Relaxed point defects in Ti2ON2 (Cmc21)

Each is one defect in a periodic cell, named by the atoms that it adds and removes. Nearby atoms may have rearranged, and its site needn't be the most stable one. Unless it was free, the lattice is the bulk crystal's, which may come from another functional.

One interstitial N atom (N25O12Ti24, charge -2, atomic moments summing to 0.8 μB), loosely relaxed in r2SCAN+rVV10:
61
Lattice="-10.0366 0 0 -5.0183 8.9743 0 0 0 -10.7949" pbc="T T T"
O -9.964 1.439 -10.766
Ti -11.806 6.922 -10.79
O -5.078 4.464 -10.611
Ti -1.713 0.987 -10.49
O -10.06 7.326 -10.54
N -3.095 2.309 -10.061
N -7.107 8.092 -10.071
N -7.111 2.256 -9.996
N -7.945 5.188 -9.967
N -12.913 8.262 -9.978
N -12.201 5.272 -9.926
N -1.41 1.086 -8.485
Ti -6.706 8.13 -8.192
Ti -6.717 2.023 -8.133
Ti -3.146 1.991 -8.131
Ti -11.772 5.014 -8.082
Ti -8.243 5.044 -8.086
Ti -13.293 8.006 -8.12
O -4.989 1.678 -7.852
O -10.014 4.711 -7.765
O -4.983 7.584 -7.811
N -7.809 0.675 -7.287
N -7.164 3.673 -7.277
N -12.202 6.675 -7.262
N -7.775 6.666 -7.279
N -2.764 3.646 -7.222
N -2.605 0.444 -6.915
Ti -8.252 0.938 -5.457
Ti -8.196 7 -5.455
Ti -6.763 3.946 -5.441
Ti -3.211 3.905 -5.386
Ti -11.764 6.929 -5.429
Ti -1.804 0.895 -5.289
O -10.02 1.237 -5.287
O -4.988 4.26 -5.169
O -9.988 7.274 -5.202
N -7.216 2.308 -4.581
N -12.211 5.301 -4.56
N -7.823 5.309 -4.609
N -12.828 8.278 -4.573
N -2.766 2.326 -4.44
N -7.177 8.255 -4.373
Ti -8.253 5.036 -2.763
Ti -6.748 2.049 -2.745
Ti -11.786 5.037 -2.714
Ti -13.247 8.024 -2.723
Ti -3.192 2.037 -2.592
O -4.991 1.712 -2.454
O -10.016 4.665 -2.486
Ti -6.76 8.065 -2.538
O -4.961 7.701 -2.4
N -7.767 0.681 -1.889
N -7.213 3.677 -1.889
N -12.186 6.682 -1.854
N -2.838 3.756 -1.846
N -7.854 6.628 -1.84
N -2.171 0.718 -1.71
Ti -8.238 0.956 -0.056
Ti -6.802 3.934 -0.037
Ti -3.322 3.989 -0.013
Ti -8.298 6.86 -0.007

One interstitial Ti atom (N24O12Ti25, charge +4), loosely relaxed in r2SCAN+rVV10:
61
Lattice="-10.0366 0 0 -5.0183 8.9743 0 0 0 -10.7949" pbc="T T T"
Ti -8.282 0.969 -10.726
Ti -1.781 0.969 -10.726
O -5.029 4.321 -10.571
O -10.051 7.186 -10.572
N -7.193 2.31 -9.97
N -2.872 2.308 -9.971
N -12.311 5.337 -9.906
N -7.784 5.338 -9.905
N -12.754 8.312 -9.947
N -7.344 8.311 -9.949
O -10.049 1.247 -9.772
Ti -6.742 2.06 -8.152
Ti -3.317 2.06 -8.152
Ti -13.154 7.901 -8.178
Ti -6.945 7.902 -8.179
Ti -11.778 4.97 -8.121
Ti -8.317 4.971 -8.12
O -10.047 4.389 -8.001
O -5.031 8.11 -7.976
Ti -10.048 1.04 -7.839
O -5.029 1.578 -7.806
N -8.059 0.744 -7.41
N -1.998 0.745 -7.411
N -7.209 3.645 -7.268
N -2.848 3.644 -7.269
N -12.144 6.647 -7.233
N -7.956 6.649 -7.232
O -10.047 1.377 -5.812
Ti -8.231 0.946 -5.424
Ti -1.827 0.947 -5.423
Ti -6.789 3.914 -5.402
Ti -3.272 3.915 -5.405
Ti -11.801 6.905 -5.353
Ti -8.299 6.905 -5.352
O -5.03 4.249 -5.166
O -10.05 7.273 -5.078
N -12.24 5.257 -4.571
N -7.857 5.256 -4.57
N -12.937 8.297 -4.585
N -7.161 8.297 -4.584
N -7.243 2.26 -4.535
N -2.814 2.262 -4.536
Ti -6.794 2.015 -2.664
Ti -3.262 2.016 -2.666
Ti -11.805 5.014 -2.725
Ti -8.289 5.013 -2.723
Ti -13.327 8.032 -2.693
Ti -6.773 8.031 -2.692
O -5.028 1.669 -2.412
O -10.048 4.684 -2.439
O -5.032 7.663 -2.4
N -7.217 3.675 -1.863
N -2.841 3.676 -1.864
N -12.264 6.668 -1.893
N -7.835 6.668 -1.891
N -7.953 0.715 -1.775
N -2.109 0.715 -1.774
Ti -11.798 6.904 -0.069
Ti -8.305 6.902 -0.068
Ti -6.776 3.984 -0.042
Ti -3.282 3.983 -0.044

One interstitial Ti atom (N24O12Ti25, charge +3, atomic moments summing to 0.9 μB), loosely relaxed in r2SCAN+rVV10:
61
Lattice="-10.0366 0 0 -5.0183 8.9743 0 0 0 -10.7949" pbc="T T T"
Ti -8.288 0.955 -10.735
Ti -1.772 0.955 -10.735
O -5.028 4.303 -10.557
O -10.049 7.203 -10.572
N -7.199 2.293 -9.964
N -2.862 2.29 -9.964
N -12.772 8.298 -9.962
N -7.321 8.297 -9.963
N -12.288 5.312 -9.92
N -7.803 5.316 -9.916
O -10.048 1.236 -9.845
Ti -13.178 7.933 -8.169
Ti -6.918 7.933 -8.168
Ti -6.745 2.057 -8.136
Ti -3.314 2.054 -8.136
Ti -11.785 4.978 -8.116
Ti -8.308 4.981 -8.114
O -10.047 4.431 -7.956
O -5.03 8.028 -7.972
Ti -10.047 1.044 -7.867
O -5.029 1.592 -7.795
N -7.982 0.728 -7.377
N -2.073 0.729 -7.376
N -2.844 3.648 -7.261
N -7.211 3.652 -7.26
N -12.17 6.641 -7.236
N -7.933 6.645 -7.233
O -10.047 1.319 -5.763
Ti -8.225 0.948 -5.436
Ti -1.833 0.95 -5.435
Ti -6.792 3.923 -5.4
Ti -3.269 3.921 -5.403
Ti -11.809 6.911 -5.371
Ti -8.296 6.912 -5.369
O -5.03 4.254 -5.164
O -10.052 7.273 -5.116
N -12.243 5.267 -4.566
N -7.855 5.268 -4.564
N -12.917 8.301 -4.578
N -7.186 8.304 -4.577
N -7.253 2.282 -4.528
N -2.806 2.283 -4.527
Ti -6.801 2.029 -2.67
Ti -3.261 2.028 -2.67
Ti -11.81 5.022 -2.723
Ti -8.287 5.021 -2.721
Ti -13.32 8.037 -2.701
Ti -6.781 8.038 -2.7
O -10.049 4.687 -2.451
O -5.031 1.679 -2.424
O -5.033 7.664 -2.443
N -7.217 3.685 -1.854
N -2.843 3.684 -1.856
N -12.254 6.677 -1.891
N -7.845 6.677 -1.889
N -7.954 0.723 -1.792
N -2.11 0.723 -1.79
Ti -11.798 6.899 -0.062
Ti -8.301 6.9 -0.059
Ti -6.779 3.964 -0.027
Ti -3.278 3.961 -0.028

O in place of one Ti atom (N24O13Ti23, charge +2, atomic moments summing to 1.4 μB), loosely relaxed in r2SCAN+rVV10:
60
Lattice="-10.0366 0 0 -5.0183 8.9743 0 0 0 -10.7949" pbc="T T T"
Ti -1.799 0.971 -10.772
Ti -8.278 6.946 -10.76
O -5.003 4.382 -10.606
O -10.064 7.333 -10.601
O -10.158 1.398 -10.252
N -12.944 8.283 -10.344
N -12.235 5.292 -9.953
N -2.804 2.329 -9.905
N -6.852 2.37 -9.878
N -7.876 5.295 -9.904
N -7.256 8.309 -9.895
Ti -13.29 8.16 -8.239
Ti -11.813 5.114 -8.093
Ti -6.761 8.08 -8.076
Ti -6.721 2.108 -7.993
Ti -3.206 2.078 -8.033
Ti -8.266 5.076 -8.045
O -4.958 7.757 -7.945
O -10.054 4.85 -7.808
O -4.969 1.776 -7.719
N -12.277 6.809 -7.36
N -7.835 0.71 -7.266
N -2.178 0.721 -7.174
N -2.793 3.736 -7.24
N -7.76 6.701 -7.209
N -7.313 3.68 -7.131
Ti -11.816 7.006 -5.493
Ti -8.272 0.975 -5.4
Ti -3.298 3.975 -5.42
Ti -8.273 6.963 -5.391
Ti -1.768 0.984 -5.337
Ti -6.833 3.943 -5.318
O -5.06 4.262 -5.158
O -10.059 7.264 -5.213
O -10.024 1.241 -5.088
N -12.341 5.399 -4.607
N -2.757 2.404 -4.481
N -7.829 5.347 -4.493
N -7.293 8.336 -4.489
N -12.784 8.351 -4.491
N -7.286 2.299 -4.427
Ti -11.799 4.812 -2.849
Ti -13.294 7.694 -2.805
Ti -3.3 1.959 -2.703
Ti -8.285 5.013 -2.687
Ti -6.809 7.984 -2.686
Ti -6.859 1.992 -2.61
O -10.049 4.588 -2.516
O -5.007 7.593 -2.505
O -5.103 1.661 -2.431
N -12.225 6.408 -1.916
N -2.199 0.641 -1.844
N -7.255 3.633 -1.834
N -2.824 3.563 -1.831
N -7.829 6.625 -1.783
N -7.772 0.332 -1.599
O -7.927 0.394 -0.295
Ti -11.726 6.766 -0.156
Ti -3.256 3.949 -0.036
Ti -6.763 4.033 -0.016

O in place of one Ti atom (N24O13Ti23, charge -2), loosely relaxed in r2SCAN+rVV10:
60
Lattice="-10.0366 0 0 -5.0183 8.9743 0 0 0 -10.7949" pbc="T T T"
Ti -6.74 3.943 -10.753
Ti -8.242 6.907 -10.77
Ti -1.877 1.058 -10.728
O -5.001 4.576 -10.742
O -10.011 7.247 -10.636
O -10.423 1.541 -10.168
N -12.838 8.361 -10.229
N -3.154 2.354 -9.925
N -12.233 5.336 -9.94
N -7.852 5.276 -9.889
N -7.311 8.303 -9.898
N -6.818 2.428 -9.798
Ti -13.253 8.149 -8.308
Ti -3.287 2.099 -8.06
Ti -8.239 5.041 -8.055
Ti -11.801 5.113 -8.115
Ti -6.751 8.084 -8.126
Ti -6.708 2.1 -8.035
O -4.962 7.749 -7.997
O -10.032 4.834 -7.788
O -4.97 1.78 -7.495
N -7.826 0.685 -7.262
N -2.801 3.756 -7.251
N -12.258 6.785 -7.34
N -2.175 0.74 -7.235
N -7.734 6.683 -7.217
N -7.305 3.67 -7.098
Ti -11.805 6.953 -5.488
Ti -8.236 0.93 -5.419
Ti -1.757 0.937 -5.405
Ti -3.265 3.937 -5.425
Ti -8.239 6.898 -5.406
Ti -6.803 3.871 -5.299
O -10.013 1.222 -5.152
O -10.031 7.235 -5.246
O -5.025 4.261 -5.122
N -12.245 5.31 -4.62
N -2.769 2.325 -4.548
N -7.819 5.277 -4.493
N -12.778 8.295 -4.509
N -7.249 8.278 -4.547
N -7.252 2.236 -4.419
Ti -11.796 4.899 -2.787
Ti -3.243 1.98 -2.718
Ti -8.24 4.974 -2.659
Ti -13.284 7.873 -2.727
Ti -6.798 8.004 -2.701
O -5.03 1.676 -2.469
Ti -6.836 1.907 -2.546
O -10.028 4.65 -2.485
O -5.023 7.618 -2.539
N -2.171 0.662 -1.884
N -12.279 6.47 -1.89
N -7.266 3.573 -1.811
N -2.769 3.581 -1.837
N -7.787 6.613 -1.815
N -7.642 0.346 -1.622
O -8.28 0.373 -0.311
Ti -11.772 6.893 -0.118
Ti -3.306 3.996 -0.027

O in place of one Ti atom (N24O13Ti23, charge -4), loosely relaxed in r2SCAN+rVV10:
60
Lattice="-10.0366 0 0 -5.0183 8.9743 0 0 0 -10.7949" pbc="T T T"
Ti -8.287 6.945 -10.763
Ti -1.746 1.008 -10.749
Ti -6.81 3.883 -10.734
O -5.042 4.426 -10.598
O -10.065 7.31 -10.519
O -10.229 1.409 -10.313
N -12.25 5.305 -10.005
N -2.982 2.327 -9.927
N -7.887 5.297 -9.935
N -7.239 8.265 -9.91
N -12.91 8.304 -9.758
N -7.05 2.398 -9.75
Ti -11.811 5.05 -8.166
Ti -3.28 2.061 -8.083
Ti -8.272 5.044 -8.095
Ti -6.774 8.044 -8.086
Ti -6.813 2.059 -7.977
Ti -13.276 8.121 -7.982
O -10.048 4.674 -7.862
O -5.049 7.662 -7.781
O -5.008 1.72 -7.701
N -2.819 3.71 -7.253
N -12.18 6.649 -7.254
N -2.175 0.727 -7.224
N -7.186 3.797 -7.187
N -7.888 6.71 -7.226
N -7.839 0.714 -6.99
Ti -1.738 0.948 -5.389
Ti -3.217 3.921 -5.41
Ti -6.704 4.053 -5.393
Ti -11.804 6.837 -5.411
Ti -8.299 6.957 -5.382
O -4.93 4.498 -5.172
Ti -8.248 0.903 -5.06
O -10.024 1.386 -5.104
O -10.054 7.381 -5.123
N -6.928 2.362 -4.657
N -13.133 7.936 -4.694
N -2.903 2.239 -4.574
N -12.049 5.136 -4.584
N -7.165 8.262 -4.558
N -7.88 5.319 -4.507
N -8.076 0.814 -2.877
Ti -6.751 2.074 -2.79
Ti -13.351 7.968 -2.792
Ti -3.267 2.003 -2.695
Ti -11.767 5.004 -2.689
Ti -6.778 8.03 -2.684
Ti -8.265 5.036 -2.648
O -5.002 1.567 -2.379
O -10.02 4.619 -2.366
O -5.063 7.524 -2.408
N -12.121 6.689 -1.965
N -2.111 0.726 -1.901
N -7.218 3.692 -1.858
N -2.872 3.679 -1.872
N -7.893 6.722 -1.827
O -12.773 8.724 -0.244
Ti -3.31 3.965 -0.011
Ti -11.83 7.031 -0.048

O in place of one Ti atom (N24O13Ti23, charge +1, atomic moments summing to 0.7 μB), loosely relaxed in r2SCAN+rVV10:
60
Lattice="-10.0366 0 0 -5.0183 8.9743 0 0 0 -10.7949" pbc="T T T"
Ti -8.271 6.98 -10.758
Ti -1.666 0.99 -10.74
O -5.021 4.319 -10.585
O -10.068 7.323 -10.61
O -10.098 1.213 -10.288
N -12.905 8.29 -10.345
N -2.829 2.354 -9.892
N -12.254 5.313 -9.945
N -7.881 5.319 -9.902
N -7.275 8.306 -9.868
N -6.961 2.42 -9.838
Ti -13.307 8.17 -8.25
Ti -3.219 2.099 -8.076
Ti -11.825 5.115 -8.097
Ti -8.269 5.075 -8.05
Ti -6.77 8.089 -8.079
Ti -6.753 2.12 -7.978
O -4.962 7.749 -7.919
O -5.001 1.79 -7.784
O -10.06 4.854 -7.806
N -12.289 6.819 -7.368
N -7.847 0.706 -7.251
N -2.188 0.741 -7.187
N -2.813 3.755 -7.233
N -7.771 6.698 -7.207
N -7.33 3.69 -7.102
Ti -11.825 7.002 -5.504
Ti -8.282 0.969 -5.394
Ti -1.777 0.985 -5.355
Ti -3.297 3.965 -5.417
Ti -8.276 6.963 -5.397
Ti -6.838 3.946 -5.302
O -5.063 4.261 -5.155
O -10.068 7.271 -5.228
O -10.03 1.249 -5.09
N -12.327 5.389 -4.618
N -2.759 2.393 -4.483
N -7.836 5.35 -4.487
N -12.788 8.344 -4.491
N -7.289 8.332 -4.506
N -7.281 2.29 -4.431
Ti -11.802 4.808 -2.851
Ti -13.29 7.702 -2.797
Ti -3.27 1.948 -2.687
Ti -8.281 5.024 -2.678
Ti -6.8 8.001 -2.691
Ti -6.847 1.992 -2.612
O -10.046 4.601 -2.516
O -4.998 7.587 -2.504
O -5.093 1.665 -2.434
N -2.166 0.642 -1.856
N -12.226 6.407 -1.929
N -7.258 3.63 -1.831
N -2.795 3.554 -1.828
N -7.819 6.634 -1.788
N -7.741 0.331 -1.61
O -7.873 0.404 -0.298
Ti -11.732 6.76 -0.162
Ti -3.25 3.911 -0.011
Ti -6.781 4.049 -0.008

O in place of one Ti atom (N24O13Ti23, charge -1, atomic moments summing to 0.8 μB), loosely relaxed in r2SCAN+rVV10:
60
Lattice="-10.0366 0 0 -5.0183 8.9743 0 0 0 -10.7949" pbc="T T T"
Ti -8.254 6.914 -10.767
Ti -1.848 1.032 -10.747
Ti -6.739 3.948 -10.749
O -4.997 4.555 -10.749
O -10.042 7.286 -10.662
O -10.325 1.398 -10.288
N -12.918 8.314 -10.289
N -3.077 2.364 -9.911
N -12.241 5.345 -9.944
N -7.871 5.278 -9.895
N -7.315 8.293 -9.889
N -6.793 2.439 -9.775
Ti -13.287 8.169 -8.265
Ti -3.275 2.11 -8.055
Ti -11.814 5.128 -8.107
Ti -8.258 5.051 -8.058
Ti -6.768 8.088 -8.113
Ti -6.695 2.127 -8.015
O -4.967 7.745 -7.959
O -10.052 4.845 -7.789
O -4.962 1.795 -7.49
N -7.834 0.694 -7.262
N -12.278 6.81 -7.34
N -2.166 0.753 -7.233
N -2.801 3.77 -7.245
N -7.759 6.695 -7.22
N -7.314 3.693 -7.096
Ti -11.816 6.973 -5.484
Ti -8.249 0.942 -5.409
Ti -1.76 0.947 -5.397
Ti -3.277 3.945 -5.425
Ti -8.255 6.913 -5.407
Ti -6.812 3.907 -5.301
O -10.047 7.243 -5.25
O -10.016 1.216 -5.126
O -5.036 4.264 -5.112
N -12.271 5.332 -4.624
N -2.748 2.35 -4.531
N -7.818 5.305 -4.482
N -12.775 8.321 -4.481
N -7.268 8.292 -4.544
N -7.275 2.264 -4.429
Ti -11.8 4.849 -2.815
Ti -3.252 1.958 -2.721
Ti -8.245 4.97 -2.657
Ti -13.295 7.82 -2.728
Ti -6.812 7.983 -2.707
Ti -6.837 1.93 -2.589
O -5.052 1.675 -2.476
O -10.035 4.64 -2.496
O -5.021 7.606 -2.531
N -2.207 0.622 -1.881
N -12.294 6.42 -1.908
N -2.757 3.542 -1.829
N -7.269 3.56 -1.807
N -7.789 6.598 -1.802
N -7.671 0.338 -1.608
O -7.971 0.47 -0.239
Ti -11.757 6.835 -0.156
Ti -3.299 3.982 -0.033

O in place of one Ti atom (N24O13Ti23, charge -3, atomic moments summing to 0.7 μB), loosely relaxed in r2SCAN+rVV10:
60
Lattice="-10.0366 0 0 -5.0183 8.9743 0 0 0 -10.7949" pbc="T T T"
Ti -8.28 6.94 -10.758
Ti -1.73 1.002 -10.742
Ti -6.818 3.865 -10.725
O -5.049 4.401 -10.602
O -10.073 7.317 -10.541
O -10.203 1.35 -10.292
N -12.248 5.309 -10.03
N -2.953 2.337 -9.923
N -7.885 5.292 -9.931
N -7.247 8.264 -9.894
N -12.892 8.246 -9.774
N -7.049 2.378 -9.726
Ti -11.81 5.05 -8.18
Ti -3.271 2.076 -8.082
Ti -8.274 5.063 -8.09
Ti -6.791 8.062 -8.077
Ti -6.792 2.111 -7.953
O -10.052 4.691 -7.865
Ti -13.307 8.144 -7.877
O -5.031 7.687 -7.759
O -4.996 1.746 -7.686
N -2.816 3.729 -7.254
N -12.169 6.674 -7.292
N -2.172 0.737 -7.222
N -7.177 3.835 -7.174
N -7.892 6.732 -7.226
N -7.826 0.731 -7.004
Ti -1.738 0.959 -5.383
Ti -3.223 3.922 -5.409
Ti -6.702 4.074 -5.373
Ti -11.789 6.831 -5.443
Ti -8.301 6.973 -5.377
O -4.929 4.508 -5.158
O -10.018 1.395 -5.106
O -10.059 7.396 -5.133
Ti -8.251 0.919 -5.038
N -13.155 7.929 -4.788
N -2.899 2.246 -4.568
N -6.94 2.376 -4.644
N -12.053 5.146 -4.595
N -7.174 8.278 -4.552
N -7.875 5.339 -4.494
N -8.055 0.757 -2.912
Ti -13.364 7.915 -2.892
Ti -6.753 2.061 -2.788
Ti -3.266 1.989 -2.691
Ti -11.77 4.987 -2.706
Ti -6.779 8.024 -2.683
Ti -8.263 5.029 -2.638
O -5.007 1.568 -2.37
O -10.026 4.637 -2.361
O -5.06 7.516 -2.432
N -12.15 6.681 -1.983
N -2.108 0.715 -1.89
N -2.867 3.668 -1.878
N -7.241 3.661 -1.841
N -7.877 6.708 -1.81
O -12.841 8.725 -0.169
Ti -11.803 6.976 -0.095
Ti -3.316 3.952 -0.024

N in place of one Ti atom (N25O12Ti23, charge +1), loosely relaxed in r2SCAN+rVV10:
60
Lattice="-10.0366 0 0 -5.0183 8.9743 0 0 0 -10.7949" pbc="T T T"
N -7.451 0.751 -10.792
Ti -1.724 0.958 -10.773
Ti -3.286 3.975 -10.767
O -5.112 4.084 -10.61
O -9.993 7.127 -10.601
O -10.137 1.166 -10.469
N -7.185 1.868 -10.194
N -7.867 5.114 -9.992
N -12.597 8.597 -10.043
N -2.79 2.41 -9.875
N -7.281 8.212 -9.928
N -12.469 5.496 -9.836
Ti -13.267 8.044 -8.173
Ti -6.847 1.894 -8.134
Ti -3.279 2.078 -8.092
Ti -8.314 5.008 -8.142
Ti -6.783 8.041 -8.13
Ti -11.891 5.091 -8.049
O -5.092 1.696 -7.916
O -10.106 4.799 -7.903
O -4.974 7.745 -7.936
N -7.327 3.548 -7.357
N -7.769 6.614 -7.278
N -2.26 0.691 -7.245
N -2.854 3.699 -7.195
N -12.335 6.72 -7.167
N -7.786 0.579 -7.148
Ti -6.851 3.929 -5.496
Ti -8.281 6.933 -5.465
Ti -1.815 0.958 -5.409
Ti -3.296 3.985 -5.379
Ti -8.299 0.963 -5.338
Ti -11.861 7.043 -5.329
O -5.095 4.242 -5.218
O -10.077 7.247 -5.224
O -10.068 1.244 -5.149
N -7.863 5.29 -4.614
N -7.254 8.279 -4.571
N -7.3 2.359 -4.519
N -2.803 2.359 -4.527
N -12.325 5.389 -4.519
N -12.736 8.483 -4.241
Ti -8.271 5.031 -2.768
Ti -6.785 2 -2.708
Ti -3.222 2.055 -2.696
Ti -11.826 5.024 -2.716
Ti -6.794 8.047 -2.725
O -5.042 1.76 -2.491
O -10.043 4.755 -2.506
Ti -13.282 8.071 -2.47
O -5.001 7.769 -2.395
N -2.214 0.685 -1.895
N -7.261 3.622 -1.892
N -7.785 6.629 -1.875
N -2.779 3.672 -1.791
N -12.281 6.626 -1.792
N -7.558 0.634 -1.326
Ti -6.861 3.774 -0.078
Ti -8.209 6.833 -0.023
Ti -11.762 6.938 -0.013

N in place of one Ti atom (N25O12Ti23, charge -1), loosely relaxed in r2SCAN+rVV10:
60
Lattice="-10.0366 0 0 -5.0183 8.9743 0 0 0 -10.7949" pbc="T T T"
Ti -8.283 6.974 -10.77
Ti -6.752 4.02 -10.736
O -4.982 4.547 -10.711
O -10.076 7.341 -10.667
O -10.27 1.389 -10.47
N -12.893 8.362 -10.28
N -12.214 5.327 -9.953
N -3.023 2.375 -9.922
N -7.866 5.359 -9.896
N -7.304 8.33 -9.9
N -6.928 2.572 -9.694
Ti -13.272 8.168 -8.266
Ti -3.251 2.096 -8.074
Ti -8.239 5.026 -8.065
Ti -11.801 5.114 -8.113
Ti -6.77 8.067 -8.127
Ti -6.709 2.145 -7.971
O -4.961 7.754 -7.995
O -10.033 4.833 -7.808
O -4.95 1.797 -7.549
N -12.271 6.793 -7.348
N -7.821 0.68 -7.239
N -2.16 0.73 -7.239
N -2.785 3.753 -7.249
N -7.753 6.67 -7.221
N -7.337 3.681 -7.022
Ti -11.823 6.961 -5.491
Ti -8.256 0.933 -5.395
Ti -1.769 0.935 -5.402
Ti -3.28 3.934 -5.435
Ti -8.261 6.893 -5.412
O -10.053 7.231 -5.255
Ti -6.817 3.895 -5.245
O -10.025 1.205 -5.118
O -5.035 4.255 -5.11
N -12.273 5.319 -4.627
N -7.272 8.276 -4.561
N -2.78 2.328 -4.545
N -7.823 5.307 -4.452
N -12.791 8.299 -4.486
N -7.293 2.247 -4.382
Ti -11.81 4.835 -2.819
Ti -3.296 1.951 -2.737
Ti -13.308 7.783 -2.736
Ti -6.828 7.974 -2.722
Ti -8.264 4.98 -2.634
O -5.097 1.651 -2.451
Ti -6.875 1.937 -2.548
O -10.051 4.629 -2.486
O -5.034 7.601 -2.529
N -2.244 0.616 -1.915
N -2.783 3.53 -1.852
N -12.312 6.402 -1.902
N -7.278 3.582 -1.784
N -7.816 6.617 -1.798
N -7.717 0.31 -1.549
N -7.817 0.45 -0.248
Ti -11.782 6.838 -0.146
Ti -1.828 1.043 -0.007
Ti -3.285 3.982 -0.044

N in place of one Ti atom (N25O12Ti23, charge -3), loosely relaxed in r2SCAN+rVV10:
60
Lattice="-10.0366 0 0 -5.0183 8.9743 0 0 0 -10.7949" pbc="T T T"
Ti -1.774 1.031 -10.774
Ti -8.301 6.963 -10.782
Ti -6.759 3.991 -10.745
O -4.985 4.517 -10.656
O -10.076 7.33 -10.598
O -10.244 1.381 -10.325
N -12.9 8.464 -10.121
N -12.255 5.373 -9.955
N -2.992 2.368 -9.944
N -7.876 5.342 -9.909
N -7.299 8.312 -9.914
N -6.987 2.501 -9.773
Ti -13.28 8.182 -8.265
Ti -3.258 2.106 -8.101
Ti -8.265 5.046 -8.077
Ti -11.836 5.154 -8.115
Ti -6.778 8.073 -8.127
Ti -6.767 2.117 -8.031
O -4.991 7.734 -7.968
O -10.057 4.825 -7.831
O -4.983 1.784 -7.67
N -2.17 0.747 -7.252
N -2.825 3.763 -7.272
N -12.286 6.795 -7.288
N -7.834 0.698 -7.185
N -7.802 6.699 -7.231
N -7.308 3.706 -7.093
Ti -1.768 0.93 -5.405
Ti -3.272 3.929 -5.438
Ti -8.293 6.907 -5.407
Ti -11.87 6.973 -5.413
Ti -8.253 0.905 -5.328
Ti -6.821 3.886 -5.286
O -10.074 7.258 -5.212
O -10.045 1.232 -5.105
O -5.037 4.264 -5.142
N -2.799 2.307 -4.568
N -12.222 5.258 -4.642
N -7.268 8.268 -4.564
N -7.838 5.3 -4.494
N -7.267 2.26 -4.406
N -12.831 8.287 -4.411
Ti -11.766 4.889 -2.799
Ti -3.231 1.977 -2.721
Ti -8.246 4.987 -2.653
Ti -6.791 7.979 -2.72
O -5.044 7.485 -2.571
O -4.987 1.65 -2.459
Ti -6.818 1.937 -2.52
O -10.008 4.542 -2.499
Ti -13.296 7.904 -2.493
N -12.138 6.498 -1.967
N -2.116 0.656 -1.912
N -2.791 3.6 -1.856
N -7.187 3.669 -1.821
N -7.869 6.662 -1.825
N -7.604 0.589 -1.507
N -13.155 8.63 -0.627
Ti -11.833 6.981 -0.099
Ti -3.269 4.003 -0.03

N in place of one Ti atom (N25O12Ti23, charge +2, atomic moments summing to 0.8 μB), loosely relaxed in r2SCAN+rVV10:
60
Lattice="-10.0366 0 0 -5.0183 8.9743 0 0 0 -10.7949" pbc="T T T"
N -7.468 0.743 -10.788
Ti -1.813 0.932 -10.792
Ti -3.284 3.991 -10.786
O -5.1 4.031 -10.598
O -9.98 7.162 -10.585
O -10.135 1.148 -10.377
N -7.214 1.862 -10.171
N -12.627 8.589 -10.05
N -7.85 5.128 -10.008
N -7.244 8.228 -9.965
N -2.741 2.371 -9.902
N -12.461 5.477 -9.843
Ti -13.27 8.06 -8.154
Ti -6.837 1.9 -8.122
Ti -3.267 2.065 -8.072
Ti -8.303 5.016 -8.15
Ti -6.779 8.045 -8.118
Ti -11.881 5.114 -8.045
O -5.065 1.691 -7.943
O -10.095 4.806 -7.948
O -4.984 7.755 -7.926
N -7.317 3.555 -7.367
N -7.768 6.628 -7.29
N -2.256 0.683 -7.233
N -2.838 3.696 -7.218
N -12.331 6.736 -7.162
N -7.795 0.597 -7.139
Ti -6.846 3.931 -5.501
Ti -8.282 6.937 -5.466
Ti -1.807 0.957 -5.392
Ti -3.294 3.988 -5.392
Ti -8.307 0.965 -5.317
Ti -11.855 7.056 -5.319
O -5.089 4.235 -5.211
O -10.068 7.244 -5.202
O -10.073 1.247 -5.088
N -7.855 5.296 -4.624
N -7.255 8.281 -4.559
N -7.315 2.371 -4.518
N -2.799 2.365 -4.53
N -12.337 5.398 -4.528
N -12.729 8.489 -4.224
Ti -8.273 5.013 -2.789
Ti -6.795 1.991 -2.718
Ti -3.236 2.063 -2.709
Ti -11.827 5.029 -2.73
Ti -6.796 8.036 -2.721
O -5.043 1.764 -2.534
O -10.047 4.738 -2.549
Ti -13.282 8.07 -2.461
O -5.01 7.782 -2.369
N -2.234 0.682 -1.876
N -7.261 3.614 -1.891
N -7.799 6.619 -1.89
N -2.79 3.679 -1.796
N -12.273 6.622 -1.785
N -7.565 0.637 -1.317
Ti -6.862 3.764 -0.083
Ti -8.217 6.818 -0.051
Ti -11.754 6.938 -0.011

N in place of one Ti atom (N25O12Ti23, charge -2, atomic moments summing to 0.7 μB), loosely relaxed in r2SCAN+rVV10:
60
Lattice="-10.0366 0 0 -5.0183 8.9743 0 0 0 -10.7949" pbc="T T T"
Ti -1.786 1.022 -10.788
Ti -8.294 6.956 -10.782
Ti -6.758 3.992 -10.74
O -4.984 4.507 -10.665
O -10.089 7.282 -10.624
O -10.227 1.313 -10.402
N -12.799 8.515 -10.114
N -2.971 2.371 -9.933
N -7.865 5.346 -9.904
N -12.267 5.359 -9.939
N -7.325 8.317 -9.908
N -6.988 2.497 -9.781
Ti -13.261 8.188 -8.246
Ti -3.253 2.096 -8.095
Ti -8.26 5.045 -8.074
Ti -11.833 5.141 -8.102
Ti -6.773 8.073 -8.132
Ti -6.76 2.117 -8.039
O -4.97 7.756 -8.005
O -10.055 4.835 -7.828
O -4.981 1.782 -7.674
N -2.815 3.753 -7.261
N -12.287 6.799 -7.291
N -7.829 0.698 -7.172
N -2.165 0.737 -7.243
N -7.779 6.693 -7.229
N -7.309 3.697 -7.095
Ti -1.768 0.937 -5.399
Ti -3.279 3.929 -5.435
Ti -8.284 6.916 -5.414
Ti -11.857 6.971 -5.42
Ti -8.255 0.918 -5.327
Ti -6.823 3.901 -5.294
O -10.07 7.252 -5.22
O -10.04 1.225 -5.093
O -5.042 4.265 -5.135
N -2.805 2.311 -4.552
N -12.232 5.269 -4.64
N -7.264 8.274 -4.557
N -7.835 5.312 -4.497
N -7.282 2.278 -4.394
N -12.805 8.299 -4.4
Ti -11.778 4.86 -2.809
Ti -3.268 1.967 -2.721
Ti -8.255 5.004 -2.665
Ti -6.793 7.986 -2.721
Ti -6.842 1.986 -2.53
O -10.018 4.567 -2.499
O -5.015 7.559 -2.539
Ti -13.276 7.896 -2.542
O -5.053 1.656 -2.432
N -2.175 0.644 -1.914
N -2.792 3.571 -1.854
N -12.183 6.457 -1.946
N -7.204 3.679 -1.822
N -7.848 6.659 -1.823
N -7.751 0.614 -1.505
N -13.023 8.649 -0.599
Ti -11.827 6.92 -0.108
Ti -3.273 3.988 -0.03
